Relaxed point defects in Ga2InTe3 (C2/m)

Each is one defect in a periodic cell, named by the atoms that it adds and removes. Nearby atoms may have rearranged, and its site needn't be the most stable one. Unless it was free, the lattice is the bulk crystal's, which may come from another functional.

In in place of one Te atom (Ga16In9Te23, charge +3), relaxed in r2SCAN+rVV10:
48
Lattice="-8.9401 6.2317 -0.2213 -2.4857 4.1545 10.4114 8.9401 10.3862 0.2213" pbc="T T T"
Ga -2.716 6.257 0.779
Ga -2.667 10.422 0.819
Ga 6.241 8.3 0.949
Ga 6.207 12.464 0.931
Te -1.215 4.182 1.542
Te -1.138 12.495 1.536
Te -1.178 8.331 1.592
Te -6.521 8.365 1.583
Te 7.722 10.412 1.748
Ga -4.882 6.266 1.896
Ga -4.839 10.433 1.917
Te 2.427 10.424 1.901
Te 2.401 14.571 1.875
Te 2.401 6.271 2.023
Ga 4.112 8.359 2.124
Ga 4.108 12.505 2.163
In -2.375 4.241 4.106
In -2.297 8.173 4.166
In -2.138 12.452 4.196
In -2.135 16.771 4.224
Te -4.29 6.262 4.52
Te -4.121 10.41 4.522
Te -4.067 14.54 4.49
Te 4.775 12.478 4.766
In -6.193 12.621 5.502
Te -7.273 8.415 5.63
Te 1.674 14.471 5.86
Te 1.657 10.198 5.956
In -0.487 3.96 6.147
In -0.241 12.396 6.208
In -0.186 16.58 6.178
In -0.468 8.41 6.251
Ga -6.634 8.291 8.241
Te -4.955 6.214 8.485
Te -4.929 10.381 8.513
Ga -6.575 12.444 8.495
Ga 2.326 14.49 8.458
Te -10.324 10.332 8.605
Ga 2.314 10.319 8.563
Te -4.892 14.494 8.551
Te 3.993 12.393 8.726
Te -1.287 16.588 8.801
Te -1.424 8.336 8.889
Te -1.287 12.439 8.867
Ga -8.883 12.455 9.333
Ga 0.158 10.376 9.735
Ga 0.218 14.543 9.671
Ga 0.185 18.675 9.658

In in place of one Te atom (Ga16In9Te23, charge -1), relaxed in r2SCAN+rVV10:
48
Lattice="-8.9401 6.2317 -0.2213 -2.4857 4.1545 10.4114 8.9401 10.3862 0.2213" pbc="T T T"
Ga -3.023 2.499 0.353
Ga 6.166 8.352 0.809
Ga -2.736 10.442 0.787
Ga -2.729 6.327 0.89
Te 7.463 10.677 1.375
Te -1.229 12.556 1.527
Te -1.255 4.226 1.585
Te -1.239 8.409 1.694
Te -6.55 8.359 1.76
Te 2.466 10.466 1.802
Ga -4.898 6.241 2.017
Te 2.418 6.31 1.951
Ga -4.853 10.459 1.993
Te 2.255 14.636 1.985
Ga 4.124 8.397 2.125
Ga 4.06 12.603 2.158
In -2.078 16.766 4
In -2.194 12.495 4.226
In -2.139 4.085 4.281
In -2.306 8.352 4.348
Te -3.994 14.663 4.45
Te -4.092 6.165 4.612
Te -4.177 10.46 4.576
Te 4.819 12.456 4.722
Te 1.644 14.416 5.842
Te 1.619 10.246 5.902
Te 1.641 6.164 5.953
In -9.028 10.151 5.981
Te -7.002 8.118 6.08
In -0.148 16.576 6.075
In -0.314 8.206 6.243
In -0.251 12.362 6.186
In -4.031 6.012 8.075
Ga -6.691 12.372 8.334
Ga 2.686 14.709 8.363
Ga 2.297 10.264 8.493
Te -10.271 10.343 8.572
Te 4.006 12.284 8.638
Te -4.969 14.412 8.566
Te -4.964 10.353 8.68
Te -1.225 16.543 8.747
Ga -6.456 8.088 8.769
Te -1.362 8.285 8.907
Te -1.211 12.439 8.864
Ga -8.829 12.431 9.504
Ga 0.48 14.529 9.529
Ga 0.202 10.354 9.714
Ga 0.15 18.668 9.738

In in place of one Te atom (Ga16In9Te23, charge -3), loosely relaxed in r2SCAN+rVV10:
48
Lattice="-8.9401 6.2317 -0.2213 -2.4857 4.1545 10.4114 8.9401 10.3862 0.2213" pbc="T T T"
Ga -2.624 2.017 0.224
Ga -2.757 6.247 0.738
Ga -2.762 10.385 0.811
Ga 6.269 8.313 1.003
Te -1.312 4.213 1.626
Te -1.271 8.338 1.648
Te -1.233 12.433 1.635
Te -6.607 8.357 1.659
Ga -4.896 6.268 1.893
Te 2.414 6.296 1.937
Te 2.527 10.427 1.873
Te 7.726 10.374 1.865
Te 2.511 14.515 1.855
Ga -4.903 10.415 1.97
Ga 4.361 12.491 2.033
Ga 4.149 8.364 2.192
In -2.337 4.234 4.275
In -2.342 8.321 4.296
In -2.256 12.455 4.312
In -2.206 16.643 4.302
Te -4.29 6.286 4.5
Te -4.233 10.415 4.56
Te -4.144 14.553 4.573
Te 4.797 12.464 4.728
Te -7.371 8.346 5.66
Te 1.552 6.234 5.921
Te 1.61 10.352 5.936
Te 1.634 14.517 5.914
In -0.366 4.128 6.203
In -0.342 8.314 6.206
In -0.253 12.474 6.224
In -0.246 16.596 6.242
In -4.037 6.141 8.066
Ga -6.243 7.856 8.229
Ga -6.694 12.408 8.288
Ga 2.308 10.347 8.538
Te -4.974 10.419 8.535
Ga 2.725 14.855 8.484
Te -4.995 14.472 8.584
Te -10.264 10.328 8.661
Te 4.012 12.353 8.796
Te -1.397 8.338 8.863
Te -1.203 12.493 8.902
Te -1.176 16.585 8.918
Ga -8.456 8.317 9.36
Ga -8.845 12.465 9.431
Ga 0.505 14.568 9.607
Ga 0.184 10.379 9.702

In in place of one Te atom (Ga16In9Te23, charge +2, atomic moments summing to 0.6 μB), relaxed in r2SCAN+rVV10:
48
Lattice="-8.9401 6.2317 -0.2213 -2.4857 4.1545 10.4114 8.9401 10.3862 0.2213" pbc="T T T"
Ga -2.749 2.107 0.686
Ga -2.726 6.291 0.775
Ga -2.663 10.387 0.792
Ga 6.233 8.297 0.91
Te -1.241 4.203 1.538
Te -1.151 12.492 1.497
Te -1.148 8.327 1.57
Te -6.534 8.376 1.676
Te 7.711 10.427 1.693
Ga -4.877 6.283 1.916
Ga -4.804 10.416 1.949
Te 2.434 10.436 1.898
Te 2.394 14.59 1.865
Te 2.443 6.267 2.024
Ga 4.136 8.376 2.139
Ga 4.105 12.531 2.157
In -2.339 4.257 4.163
In -2.172 8.177 4.231
In -2.108 12.48 4.184
In -2.11 16.793 4.177
Te -4.268 6.295 4.514
Te -4.028 10.385 4.534
Te -4.008 14.594 4.49
Te 4.796 12.49 4.744
In -6.128 12.524 5.399
Te -7.368 8.588 5.631
Te 1.657 14.475 5.848
Te 1.533 10.025 5.938
In -0.167 16.655 6.139
In -0.389 4.465 6.197
In -0.215 12.325 6.192
In -0.283 7.773 6.301
Ga -6.683 8.327 8.21
Ga -6.72 12.435 8.418
Ga 2.305 14.492 8.437
Te -5.001 6.239 8.456
Ga 2.269 10.267 8.503
Te -4.993 10.402 8.506
Te -4.957 14.448 8.528
Te -10.38 10.342 8.601
Te 3.939 12.368 8.682
Te -1.283 12.428 8.849
Te -1.288 16.589 8.767
Te -1.477 8.307 8.855
Ga -8.976 12.455 9.434
Ga 0.145 18.7 9.638
Ga 0.126 10.325 9.699
Ga 0.207 14.542 9.662

In in place of one Te atom (Ga16In9Te23, charge -2, atomic moments summing to 0.6 μB), loosely relaxed in r2SCAN+rVV10:
48
Lattice="-8.9401 6.2317 -0.2213 -2.4857 4.1545 10.4114 8.9401 10.3862 0.2213" pbc="T T T"
Ga 5.978 12.396 0.414
Ga -2.76 6.257 0.729
Ga -2.739 10.386 0.809
Ga 6.238 8.283 0.997
Te -1.378 4.116 1.453
Te -1.248 8.32 1.628
Te -1.214 12.443 1.639
Te -6.584 8.355 1.676
Te 7.623 10.453 1.706
Ga -4.9 6.253 1.898
Te 2.399 6.267 1.941
Te 2.433 10.382 1.93
Te 2.392 14.565 1.904
Ga -4.874 10.418 1.98
Ga 4.153 12.49 2.102
Ga 4.12 8.341 2.207
In -2.227 4.16 4.161
In -2.144 16.645 4.215
In -2.297 8.327 4.28
In -2.217 12.477 4.32
Te -4.177 6.226 4.487
Te -4.183 10.42 4.565
Te -4.099 14.578 4.569
Te 4.834 12.455 4.72
Te -7.251 8.303 5.78
Te 1.598 6.253 5.899
Te 1.636 10.368 5.936
In -0.261 4.099 6.14
Te 1.738 14.549 6.051
In -0.307 8.323 6.191
In -0.203 12.512 6.235
In -0.194 16.595 6.216
In -4.108 6.17 7.976
Ga -6.691 12.432 8.273
Ga -6.251 8.009 8.409
Ga 2.298 10.341 8.531
Te -4.941 10.459 8.531
Te -10.278 10.363 8.581
Te -4.99 14.485 8.58
Ga 2.721 14.743 8.675
Te -1.37 8.337 8.847
Te 4.043 12.316 8.797
Te -1.225 12.494 8.896
Te -1.158 16.588 8.9
Ga -8.536 8.348 9.41
Ga -8.836 12.463 9.432
Ga 0.18 10.394 9.709
Ga 0.446 14.539 9.676

Ga in place of one In atom (Ga17In7Te24, charge -2), relaxed in r2SCAN+rVV10:
48
Lattice="-8.9401 6.2317 -0.2213 -2.4857 4.1545 10.4114 8.9401 10.3862 0.2213" pbc="T T T"
Ga -2.679 6.233 0.808
Ga -2.685 10.469 0.813
Ga 6.266 8.303 0.983
Ga 6.307 12.411 0.993
Te -1.081 12.502 1.482
Te -1.171 4.153 1.586
Te -6.455 8.302 1.616
Te -1.252 8.355 1.671
Te 7.816 10.351 1.756
Te 2.419 6.232 1.879
Te 2.475 10.387 1.926
Te 2.524 14.495 1.87
Ga -4.793 6.209 1.99
Ga -4.812 10.426 2.021
Ga 4.147 8.302 2.219
Ga 4.223 12.404 2.243
In -2.34 12.295 4.158
In -2.17 4.048 4.281
In -2.349 8.313 4.329
In -1.93 16.256 4.393
Te -4.129 6.11 4.571
Te -4.394 10.27 4.647
Te -4.222 14.483 4.552
Te 4.997 12.271 4.775
Te -7.057 8.338 5.57
Te 1.692 6.33 5.845
Te 1.517 10.593 5.887
Te 1.618 14.744 5.935
In -0.093 4.127 6.105
In -0.252 8.408 6.135
In -0.456 12.81 6.147
Ga -0.15 16.861 6.303
Ga -6.584 8.261 8.189
Ga -6.595 12.474 8.206
Ga 2.275 10.431 8.423
Te -10.152 10.328 8.539
Ga 2.3 14.587 8.464
Te -4.869 6.227 8.553
Te -4.934 10.384 8.579
Te -4.968 14.572 8.557
Te 3.96 12.489 8.741
Te -1.27 8.292 8.822
Te -1.316 12.491 8.924
Te -1.368 16.587 8.865
Ga -8.711 12.437 9.388
Ga 0.222 18.604 9.61
Ga 0.19 10.411 9.662
Ga 0.189 14.586 9.697

Ga in place of one Te atom (Ga17In8Te23, charge +3), relaxed in r2SCAN+rVV10:
48
Lattice="-8.9401 6.2317 -0.2213 -2.4857 4.1545 10.4114 8.9401 10.3862 0.2213" pbc="T T T"
Ga -2.678 6.249 0.81
Ga -2.671 10.431 0.832
Ga 6.177 8.285 0.931
Ga 6.182 12.477 0.929
Te -1.193 4.157 1.549
Te -1.156 12.521 1.524
Te -1.179 8.35 1.607
Te -6.462 8.361 1.58
Te 7.665 10.394 1.722
Ga -4.847 6.263 1.91
Te 2.403 10.431 1.91
Ga -4.842 10.471 1.934
Te 2.402 14.594 1.882
Te 2.345 6.245 1.964
Ga 4.04 8.319 2.099
Ga 4.09 12.517 2.176
In -2.36 4.255 4.13
In -2.244 8.187 4.234
In -2.126 12.474 4.192
In -2.143 16.779 4.221
Te -4.285 6.285 4.538
Te -4.116 14.532 4.482
Te -4.118 10.426 4.563
Te 4.781 12.496 4.776
Te -7.386 8.568 5.619
Ga -5.663 12.6 5.831
Te 1.555 10.056 5.904
Te 1.625 14.479 5.85
In -0.373 4.437 6.174
In -0.255 7.849 6.244
In -0.228 12.328 6.208
In -0.19 16.646 6.185
Ga -6.671 8.322 8.215
Ga -6.599 12.436 8.367
Ga 2.285 14.485 8.443
Te -5.016 6.223 8.471
Ga 2.266 10.288 8.49
Te -4.922 10.361 8.549
Te -10.36 10.348 8.591
Te -4.895 14.505 8.568
Te 3.932 12.382 8.702
Te -1.442 8.306 8.808
Te -1.292 12.427 8.848
Te -1.298 16.612 8.803
Ga -8.91 12.458 9.314
Ga 0.135 10.325 9.692
Ga 0.186 14.55 9.671
Ga 0.157 18.713 9.654

Ga in place of one Te atom (Ga17In8Te23, charge -3), loosely relaxed in r2SCAN+rVV10:
48
Lattice="-8.9401 6.2317 -0.2213 -2.4857 4.1545 10.4114 8.9401 10.3862 0.2213" pbc="T T T"
Ga -2.654 2.034 0.24
Ga -2.753 6.241 0.753
Ga -2.752 10.39 0.793
Ga 6.25 8.319 0.981
Te -1.3 4.203 1.619
Te -1.258 8.342 1.633
Te -1.232 12.446 1.612
Te -6.583 8.36 1.665
Te 7.701 10.385 1.844
Ga -4.879 6.265 1.934
Te 2.409 6.292 1.909
Te 2.514 10.433 1.859
Te 2.498 14.534 1.85
Ga -4.89 10.427 1.956
Ga 4.338 12.501 2.038
Ga 4.134 8.366 2.176
In -2.325 4.214 4.269
In -2.329 8.321 4.283
In -2.245 12.468 4.29
In -2.223 16.647 4.287
Te -4.261 6.279 4.538
Te -4.213 10.421 4.545
Te -4.151 14.548 4.557
Te 4.781 12.467 4.729
Te -7.365 8.336 5.669
Te 1.551 6.222 5.917
Te 1.611 10.348 5.919
Te 1.638 14.528 5.911
In -0.363 4.116 6.207
In -0.337 8.308 6.2
In -0.244 12.478 6.206
In -0.257 16.595 6.226
Ga -4.289 6.181 8.227
Ga -6.283 7.842 8.25
Ga -6.705 12.393 8.288
Te -4.992 10.395 8.546
Ga 2.297 10.356 8.52
Ga 2.709 14.896 8.484
Te -10.304 10.352 8.65
Te -5.011 14.47 8.566
Te -1.422 8.315 8.848
Te 3.992 12.378 8.776
Te -1.222 12.484 8.874
Te -1.194 16.585 8.901
Ga -8.5 8.34 9.346
Ga -8.858 12.462 9.428
Ga 0.489 14.56 9.59
Ga 0.157 10.362 9.667

Ga in place of one Te atom (Ga17In8Te23, charge +2, atomic moments summing to 0.6 μB), relaxed in r2SCAN+rVV10:
48
Lattice="-8.9401 6.2317 -0.2213 -2.4857 4.1545 10.4114 8.9401 10.3862 0.2213" pbc="T T T"
Ga -2.758 2.109 0.692
Ga -2.719 6.277 0.81
Ga -2.689 10.396 0.829
Ga 6.194 8.297 0.919
Te -1.178 12.506 1.506
Te -1.233 4.184 1.553
Te -1.181 8.341 1.61
Te -6.531 8.369 1.666
Te 7.677 10.414 1.708
Ga -4.873 6.285 1.941
Te 2.41 10.435 1.89
Te 2.397 14.597 1.86
Te 2.374 6.255 1.958
Ga -4.852 10.448 1.952
Ga 4.069 8.338 2.109
Ga 4.091 12.526 2.156
In -2.315 4.244 4.199
In -2.123 12.481 4.188
In -2.146 16.772 4.199
In -2.17 8.192 4.303
Te -4.257 6.288 4.537
Te -4.09 14.552 4.483
Te -4.093 10.417 4.562
Te 4.784 12.491 4.747
Te -7.378 8.59 5.627
Ga -5.653 12.53 5.828
Te 1.63 14.484 5.838
Te 1.551 10.033 5.902
In -0.312 4.546 6.185
In -0.213 12.311 6.183
In -0.184 16.669 6.15
In -0.177 7.724 6.28
Ga -6.676 8.326 8.207
Ga -6.692 12.431 8.365
Ga 2.288 14.491 8.428
Te -5.009 6.23 8.457
Ga 2.255 10.278 8.477
Te -4.962 10.381 8.544
Te -10.363 10.356 8.575
Te -4.943 14.48 8.57
Te 3.927 12.376 8.689
Te -1.433 8.297 8.809
Te -1.294 12.427 8.828
Te -1.3 16.604 8.774
Ga -8.95 12.453 9.418
Ga 0.147 18.715 9.631
Ga 0.129 10.328 9.683
Ga 0.187 14.545 9.652

Ga in place of one Te atom (Ga17In8Te23, charge -2, atomic moments summing to 0.5 μB), relaxed in r2SCAN+rVV10:
48
Lattice="-8.9401 6.2317 -0.2213 -2.4857 4.1545 10.4114 8.9401 10.3862 0.2213" pbc="T T T"
Ga -2.507 2.072 0.469
Ga -2.71 6.243 0.782
Ga -2.751 10.394 0.805
Ga 6.287 8.318 0.958
Te -1.211 12.448 1.598
Te -1.2 4.229 1.667
Te -6.559 8.342 1.688
Te -1.247 8.356 1.658
Te 7.786 10.362 1.847
Te 2.562 10.452 1.81
Te 2.536 14.531 1.825
Te 2.423 6.309 1.907
Ga -4.839 6.265 1.966
Ga -4.888 10.429 1.969
Ga 4.351 12.505 2.047
Ga 4.166 8.367 2.148
In -2.307 4.207 4.293
In -2.336 8.329 4.31
In -2.265 12.469 4.262
In -2.2 16.644 4.272
Te -4.143 14.567 4.529
Te -4.248 6.259 4.582
Te -4.223 10.427 4.557
Te 4.8 12.459 4.722
Te -7.341 8.36 5.616
Te 1.629 14.474 5.808
Te 1.57 6.231 5.922
Te 1.596 10.342 5.909
In -0.338 4.135 6.211
In -0.341 8.295 6.222
In -0.284 12.445 6.183
In -0.206 16.594 6.179
Ga -6.381 8.097 8.17
Ga -6.694 12.417 8.29
Ga 2.615 14.653 8.347
Ga -4.843 6.198 8.431
Ga 2.278 10.34 8.504
Te -10.299 10.352 8.645
Te -4.953 10.433 8.561
Te -5.009 14.485 8.577
Te 4.028 12.328 8.735
Te -1.393 8.29 8.883
Te -1.278 12.484 8.852
Te -1.168 16.582 8.85
Ga -8.55 8.337 9.342
Ga -8.831 12.439 9.454
Ga 0.451 14.53 9.553
Ga 0.141 10.382 9.666

Te in place of one In atom (Ga16In7Te25, charge +1), relaxed in r2SCAN+rVV10:
48
Lattice="-8.9401 6.2317 -0.2213 -2.4857 4.1545 10.4114 8.9401 10.3862 0.2213" pbc="T T T"
Ga -2.636 2.073 0.743
Ga -2.681 6.238 0.755
Ga -2.709 10.365 0.765
Ga 6.268 8.303 1.015
Te -1.142 4.173 1.514
Te -6.505 8.311 1.612
Te -1.204 8.325 1.615
Te -1.167 12.441 1.561
Te 7.857 10.378 1.784
Te 2.531 14.535 1.843
Ga -4.788 6.266 1.945
Te 2.45 6.271 1.928
Ga -4.84 10.403 1.939
Te 2.481 10.41 1.947
Ga 4.155 8.333 2.224
Ga 4.202 12.461 2.183
In -2.128 4.204 4.183
In -2.28 12.406 4.205
In -2.195 16.598 4.156
In -2.274 8.334 4.278
Te -4.116 6.186 4.534
Te -4.259 10.373 4.545
Te -4.081 14.578 4.603
Te 4.929 12.488 4.789
Te -6.979 8.446 5.455
Te 1.704 6.331 5.851
Te 1.659 10.46 5.902
Te 1.58 14.477 5.852
In -0.111 4.177 6.064
In -0.252 8.36 6.164
In -0.401 12.397 6.225
Te -0.125 16.705 6.284
Ga -6.646 8.246 8.164
Ga -6.616 12.444 8.221
Te -4.948 6.172 8.498
Te -10.19 10.342 8.493
Te -4.979 10.337 8.529
Ga 2.295 10.36 8.493
Te -4.945 14.521 8.542
Ga 2.217 14.552 8.515
Te -1.306 8.298 8.826
Te 3.921 12.487 8.778
Te -1.346 12.426 8.91
Te -1.63 16.572 9.066
Ga -8.74 12.452 9.384
Ga 0.133 18.607 9.585
Ga 0.188 10.373 9.699
Ga 0.067 14.572 9.701

Te in place of one In atom (Ga16In7Te25, charge -1), loosely relaxed in r2SCAN+rVV10:
48
Lattice="-8.9401 6.2317 -0.2213 -2.4857 4.1545 10.4114 8.9401 10.3862 0.2213" pbc="T T T"
Ga -2.698 6.207 0.769
Ga -2.685 10.363 0.759
Ga 6.267 8.291 1.03
Ga 6.268 12.419 0.984
Te -1.19 4.143 1.57
Te -1.195 8.298 1.589
Te -1.173 12.426 1.591
Te -6.465 8.321 1.651
Te 7.812 10.364 1.845
Te 2.491 14.548 1.842
Te 2.467 6.264 1.888
Te 2.477 10.379 1.86
Ga -4.788 6.238 1.984
Ga -4.797 10.422 1.959
Ga 4.168 8.33 2.243
Ga 4.149 12.46 2.174
In -2.191 4.108 4.259
In -2.238 8.33 4.271
In -2.18 12.437 4.285
In -2.234 16.674 4.268
Te -4.165 10.407 4.548
Te -4.082 6.203 4.561
Te -4.074 14.558 4.605
Te 4.779 12.462 4.752
Te -6.943 8.358 5.449
Te 1.864 14.498 5.735
Te 1.647 6.238 5.856
Te 1.667 10.362 5.88
In -0.139 3.956 6.099
In -0.108 12.593 6.099
In -0.242 8.306 6.174
Te -0.589 17.26 6.482
Ga -6.696 8.177 8.113
Ga -6.632 12.432 8.207
Ga 2.211 14.588 8.305
Te -4.94 6.176 8.536
Te -5.038 10.301 8.548
Ga 2.33 10.348 8.455
Te -10.173 10.373 8.535
Te -4.924 14.489 8.532
Te -1.302 8.302 8.842
Te -1.255 12.435 8.762
Te 3.899 12.495 8.807
Te -1.705 16.575 9.143
Ga -8.726 12.465 9.417
Ga 0.221 10.387 9.649
Ga 0.112 14.603 9.591
Ga 0.098 18.589 9.584

Te in place of one In atom (Ga16In7Te25, charge -3), loosely relaxed in r2SCAN+rVV10:
48
Lattice="-8.9401 6.2317 -0.2213 -2.4857 4.1545 10.4114 8.9401 10.3862 0.2213" pbc="T T T"
Ga -2.628 2.033 0.658
Ga -2.664 6.255 0.768
Ga -2.74 10.411 0.779
Ga 6.188 8.265 0.972
Te -1.171 4.159 1.538
Te -6.483 8.301 1.634
Te -1.197 8.366 1.599
Te 7.843 10.323 1.565
Te 2.392 6.216 1.824
Te -1.338 12.456 1.78
Te 2.53 10.405 1.866
Te 2.624 14.583 1.917
Ga -4.733 6.275 2.034
Ga -4.851 10.405 1.986
Ga 4.083 8.287 2.182
Ga 4.252 12.443 2.169
In -2.071 16.327 4.031
In -2.112 4.094 4.262
In -2.216 8.322 4.294
In -2.432 12.477 4.419
Te -4.357 14.572 4.499
Te -4.04 6.187 4.596
Te -4.242 10.309 4.586
Te 5.067 12.292 4.665
Te -7.205 8.143 5.561
Te 2.099 14.352 5.712
Te 1.45 10.598 5.846
Te 1.698 6.25 5.865
In -8.986 10.233 5.872
In -0.17 8.379 6.131
In -0.46 13.297 6.168
Te -1.327 16.108 6.618
Ga -6.587 8.225 8.075
Ga -6.571 12.496 8.221
Ga 2.277 10.427 8.332
Ga 2.302 14.599 8.275
Te -4.837 6.22 8.451
Te -10.078 10.358 8.525
Te -4.944 10.386 8.542
Te -4.928 14.595 8.543
Te -1.281 8.307 8.787
Te 3.943 12.459 8.771
Te -1.26 12.558 8.869
Ga -8.602 8.29 9.442
Ga -8.697 12.485 9.392
Ga 0.203 10.433 9.589
Ga 0.229 14.692 9.618
Te -1.43 16.763 9.594

Te in place of one In atom (Ga16In7Te25, charge -5), loosely relaxed in r2SCAN+rVV10:
48
Lattice="-8.9401 6.2317 -0.2213 -2.4857 4.1545 10.4114 8.9401 10.3862 0.2213" pbc="T T T"
Ga -2.449 2.046 0.819
Ga -2.575 6.177 0.767
Ga -2.695 10.384 0.803
Ga 6.298 8.325 1.091
Te -0.888 4.204 1.366
Te -6.433 8.25 1.62
Te -1.145 8.34 1.571
Te 8.004 10.281 1.657
Te 2.492 6.238 1.836
Te -1.26 12.427 1.757
Te 2.689 10.476 1.864
Te 2.725 14.529 1.89
Ga -4.652 6.211 2.032
Ga -4.823 10.351 1.97
Ga 4.177 8.346 2.24
Ga 4.565 12.546 2.609
In -2.337 3.679 4.022
In -2.18 8.227 4.276
In 6.505 10.689 4.277
In -2.455 12.419 4.341
Te -4.018 6.139 4.575
Te -4.248 10.238 4.55
Te -4.314 14.531 4.578
Te 4.143 12.491 5.265
Te -7.264 8.228 5.54
Te 1.963 14.463 5.69
Te 1.602 6.238 5.847
Te 1.611 10.427 5.86
In -0.301 4.036 5.963
Te -0.867 15.735 6.036
In -0.366 12.774 6.084
In -0.26 8.379 6.238
Ga -6.715 8.199 8.059
Ga -6.654 12.469 8.173
Ga 2.236 10.333 8.406
Ga 2.212 14.581 8.354
Te -4.95 6.19 8.513
Te -10.15 10.335 8.537
Te -5.045 10.368 8.525
Te -4.948 14.545 8.567
Te 3.829 12.441 8.846
Te -1.26 12.492 8.835
Te -1.418 8.262 8.865
Ga -8.759 12.441 9.379
Te -1.572 16.752 9.358
Ga 0.133 10.345 9.606
Ga 0.103 14.746 9.606
Ga 0.217 18.612 9.645

Te in place of one In atom (Ga16In7Te25, charge -2, atomic moments summing to 0.6 μB), loosely relaxed in r2SCAN+rVV10:
48
Lattice="-8.9401 6.2317 -0.2213 -2.4857 4.1545 10.4114 8.9401 10.3862 0.2213" pbc="T T T"
Ga -2.674 6.212 0.757
Ga -2.698 10.378 0.782
Ga 6.301 12.385 0.934
Ga 6.265 8.331 1.039
Te -1.174 4.133 1.521
Te -6.468 8.303 1.641
Te -1.193 8.314 1.599
Te 7.884 10.367 1.705
Te -1.225 12.443 1.656
Te 2.544 14.532 1.83
Te 2.472 6.263 1.876
Te 2.483 10.392 1.867
Ga -4.769 6.221 1.969
Ga -4.818 10.407 1.965
Ga 4.209 12.437 2.179
Ga 4.168 8.347 2.275
In -2.143 4.044 4.225
In -2.248 8.294 4.276
In -2.306 12.472 4.327
In -2.019 16.45 4.32
Te -4.062 6.14 4.537
Te -4.201 10.354 4.554
Te -4.242 14.532 4.647
Te 4.929 12.34 4.718
Te -6.924 8.345 5.43
Te 1.829 14.467 5.705
Te 1.66 6.23 5.857
In -9.084 10.179 5.906
Te 1.621 10.405 5.873
In -0.194 12.624 6.104
In -0.228 8.303 6.159
Te -0.479 17.365 6.665
Ga -6.679 8.224 8.091
Ga -6.636 12.446 8.207
Ga 2.172 14.634 8.269
Ga 2.305 10.376 8.442
Te -4.948 6.2 8.481
Te -4.993 10.36 8.54
Te -10.215 10.403 8.554
Te -4.948 14.519 8.551
Te -1.304 8.314 8.821
Te -1.281 12.465 8.793
Te 3.852 12.52 8.805
Te -1.751 16.594 9.233
Ga -8.746 12.465 9.408
Ga 0.085 18.605 9.533
Ga 0.2 10.407 9.639
Ga 0.091 14.647 9.602

Te in place of one In atom (Ga16In7Te25, charge +2, atomic moments summing to 0.6 μB), relaxed in r2SCAN+rVV10:
48
Lattice="-8.9401 6.2317 -0.2213 -2.4857 4.1545 10.4114 8.9401 10.3862 0.2213" pbc="T T T"
Ga -2.62 2.079 0.725
Ga -2.642 6.243 0.751
Ga -2.681 10.381 0.799
Ga 6.282 8.305 0.986
Te -1.111 4.167 1.496
Te -1.099 12.463 1.518
Te -6.459 8.307 1.606
Te -1.189 8.336 1.642
Te 7.875 10.38 1.757
Ga -4.751 6.257 1.941
Te 2.441 6.271 1.94
Te 2.54 14.547 1.853
Ga -4.83 10.416 1.958
Te 2.504 10.405 1.963
Ga 4.166 8.313 2.208
Ga 4.218 12.474 2.172
In -2.254 16.597 4.074
In -2.101 4.181 4.159
In -2.29 12.361 4.189
In -2.288 8.312 4.292
Te -4.099 6.145 4.53
Te -4.315 10.318 4.592
Te -4.066 14.543 4.61
Te 4.926 12.487 4.783
Te -6.987 8.413 5.471
Te 1.713 6.348 5.846
Te 1.65 10.479 5.901
Te 1.449 14.534 5.875
In -0.103 4.2 6.058
In -0.26 8.358 6.175
Te -0.211 16.762 6.247
In -0.436 12.351 6.278
Ga -6.608 8.252 8.186
Ga -6.607 12.443 8.219
Te -4.945 6.156 8.475
Te -10.191 10.346 8.482
Te -4.955 10.348 8.519
Ga 2.272 10.372 8.5
Ga 2.201 14.562 8.53
Te -4.972 14.539 8.567
Te 3.904 12.497 8.746
Te -1.316 8.287 8.83
Te -1.407 12.424 8.935
Te -1.575 16.591 9.067
Ga -8.737 12.45 9.378
Ga 0.168 18.657 9.606
Ga 0.159 10.367 9.702
Ga 0.06 14.544 9.726

Te in place of one Ga atom (Ga15In8Te25, charge +1), relaxed in r2SCAN+rVV10:
48
Lattice="-8.9401 6.2317 -0.2213 -2.4857 4.1545 10.4114 8.9401 10.3862 0.2213" pbc="T T T"
Ga -2.613 6.154 0.848
Ga -2.599 10.478 0.839
Ga 6.241 8.322 1.037
Ga 6.193 12.437 1.02
Te -6.287 8.346 1.48
Te -1.203 8.321 1.634
Te -1.172 4.066 1.678
Te -1.129 12.554 1.689
Te 2.416 6.273 1.845
Te 2.386 10.392 1.898
Te 7.712 10.41 1.866
Ga -4.768 10.521 1.918
Te 2.42 14.599 1.893
Ga -4.755 6.204 1.962
Ga 4.101 8.344 2.204
Ga 4.052 12.475 2.181
In -2.392 8.409 4.236
In -2.369 4.076 4.254
In -2.278 12.484 4.312
In -2.319 16.656 4.301
Te -4.285 10.47 4.525
Te -4.169 6.238 4.56
Te -4.198 14.538 4.58
Te 4.642 12.441 4.779
Te 1.178 6.246 5.396
Te -7.259 8.291 5.661
Te 1.681 10.364 5.902
Te 1.619 14.535 5.893
In -0.363 3.987 6.114
In -0.41 8.475 6.117
In -0.252 12.432 6.181
In -0.278 16.614 6.169
Te -6.26 12.426 7.698
Ga -6.585 8.187 8.251
Ga 2.379 10.437 8.478
Ga 2.278 14.499 8.483
Te -4.939 6.132 8.569
Te -10.122 10.404 8.609
Te -4.686 10.027 8.675
Te -4.679 14.807 8.652
Te -1.167 8.263 8.842
Te -1.324 12.427 8.838
Te 4.025 12.502 8.798
Te -1.295 16.63 8.857
Ga -8.575 12.45 9.268
Ga 0.254 10.432 9.651
Ga 0.164 14.523 9.676
Ga 0.248 18.676 9.683
